Relaxed structures from a DFT study of TiCl4 adsorbed on bare Pt(111)

They can include metastable forms and reference structures, such as a clean host or a free molecule. Learned potentials proposed many of the starting structures, and made any amorphous part.

A slab (Cl4Pt64Ti), relaxed in rev-vdW-DF2 with the first 32 atoms held:
69
Lattice="11.1835 0 0 -5.5917 9.6852 0 0 0 28.2044" pbc="T T F"
Pt 0 1.615 5.037
Pt 2.796 1.615 5.037
Pt 5.591 1.615 5.037
Pt 8.388 1.615 5.037
Pt -1.398 4.035 5.037
Pt 1.398 4.035 5.037
Pt 4.193 4.035 5.037
Pt 6.99 4.035 5.037
Pt -2.796 6.457 5.037
Pt 0 6.457 5.037
Pt 2.796 6.457 5.037
Pt 5.592 6.457 5.037
Pt -4.193 8.878 5.037
Pt -1.398 8.878 5.037
Pt 1.398 8.878 5.037
Pt 4.193 8.878 5.037
Pt 1.398 0.807 7.319
Pt 4.193 0.807 7.319
Pt 6.99 0.807 7.319
Pt 9.786 0.807 7.319
Pt 0 3.228 7.319
Pt 2.796 3.228 7.319
Pt 5.592 3.228 7.319
Pt 8.388 3.228 7.319
Pt -1.398 5.65 7.319
Pt 1.398 5.65 7.319
Pt 4.193 5.65 7.319
Pt 6.99 5.65 7.319
Pt -2.796 8.07 7.319
Pt 0 8.07 7.319
Pt 2.796 8.07 7.319
Pt 5.592 8.07 7.319
Pt 1.389 2.409 9.553
Pt 4.186 2.409 9.564
Pt 6.986 2.407 9.567
Pt 9.777 2.401 9.565
Pt -0.013 4.848 9.583
Pt 5.584 4.832 9.57
Pt 8.381 4.833 9.566
Pt 2.784 4.856 9.607
Pt -1.39 7.263 9.635
Pt 4.174 7.253 9.586
Pt 6.984 7.259 9.562
Pt -2.781 9.662 9.594
Pt 0 9.66 9.605
Pt 2.77 9.663 9.586
Pt 5.584 9.674 9.559
Pt 1.383 7.247 9.651
Pt -0.018 1.589 11.875
Pt 2.763 1.613 11.857
Pt 5.584 1.626 11.855
Pt 8.379 1.598 11.882
Pt -1.441 3.971 11.853
Pt 1.377 3.965 11.851
Pt 4.193 3.993 11.866
Pt 6.97 4.005 11.874
Pt -2.858 6.41 11.857
Pt 5.596 6.431 11.855
Pt -4.237 8.857 11.865
Pt 4.2 8.889 11.854
Pt -0.056 6.371 11.974
Pt 2.819 6.405 11.955
Pt -1.456 8.884 11.954
Pt 1.415 8.913 11.979
Ti 0.935 8.069 14.157
Cl 2.934 6.702 14.338
Cl -1.254 9.114 14.338
Cl -0.24 6.029 14.407
Cl 1.711 9.428 15.72

A slab (Cl4Pt64Ti), relaxed in vdW-DF2 with the first 32 atoms held:
69
Lattice="11.6431 0 0 -5.8215 10.0832 0 0 0 29.3636" pbc="T T F"
Pt 0 1.681 5.243
Pt 2.911 1.681 5.243
Pt 5.821 1.681 5.243
Pt 8.732 1.681 5.243
Pt -1.456 4.201 5.243
Pt 1.456 4.201 5.243
Pt 4.366 4.201 5.243
Pt 7.277 4.201 5.243
Pt -2.911 6.722 5.243
Pt 0 6.722 5.243
Pt 2.911 6.722 5.243
Pt 5.821 6.722 5.243
Pt -4.366 9.243 5.243
Pt -1.456 9.243 5.243
Pt 1.456 9.243 5.243
Pt 4.366 9.243 5.243
Pt 1.456 0.84 7.62
Pt 4.366 0.84 7.62
Pt 7.277 0.84 7.62
Pt 10.188 0.84 7.62
Pt 0 3.361 7.62
Pt 2.911 3.361 7.62
Pt 5.821 3.361 7.62
Pt 8.732 3.361 7.62
Pt -1.456 5.882 7.62
Pt 1.456 5.882 7.62
Pt 4.366 5.882 7.62
Pt 7.277 5.882 7.62
Pt -2.911 8.402 7.62
Pt 0 8.402 7.62
Pt 2.911 8.402 7.62
Pt 5.821 8.402 7.62
Pt 1.421 2.489 9.935
Pt 4.334 2.48 9.949
Pt 7.249 7.536 9.948
Pt 5.785 10.049 9.945
Pt 7.25 2.477 9.955
Pt 10.151 2.472 9.955
Pt -0.043 5.038 9.98
Pt 5.786 5.005 9.957
Pt 8.703 5.005 9.955
Pt 2.866 5.051 10.018
Pt 4.319 7.532 9.975
Pt -2.909 10.026 9.991
Pt -0.014 10.019 10.005
Pt 2.842 10.026 9.992
Pt -1.47 7.54 10.051
Pt 1.411 7.529 10.061
Pt 2.797 1.628 12.344
Pt 5.762 1.631 12.336
Pt -3.054 6.598 12.349
Pt 5.773 6.63 12.339
Pt 4.314 9.205 12.341
Pt -0.089 1.589 12.379
Pt 8.66 1.595 12.394
Pt -1.579 4.049 12.36
Pt 1.359 4.041 12.35
Pt 4.312 4.077 12.359
Pt 7.193 4.096 12.373
Pt 2.886 6.563 12.447
Pt -4.488 9.16 12.36
Pt -1.607 9.209 12.448
Pt -0.152 6.513 12.461
Pt 1.414 9.203 12.56
Ti 0.947 8.402 14.805
Cl 2.992 7.015 14.924
Cl -1.288 9.47 14.925
Cl -0.242 6.342 15.074
Cl 1.732 9.78 16.389
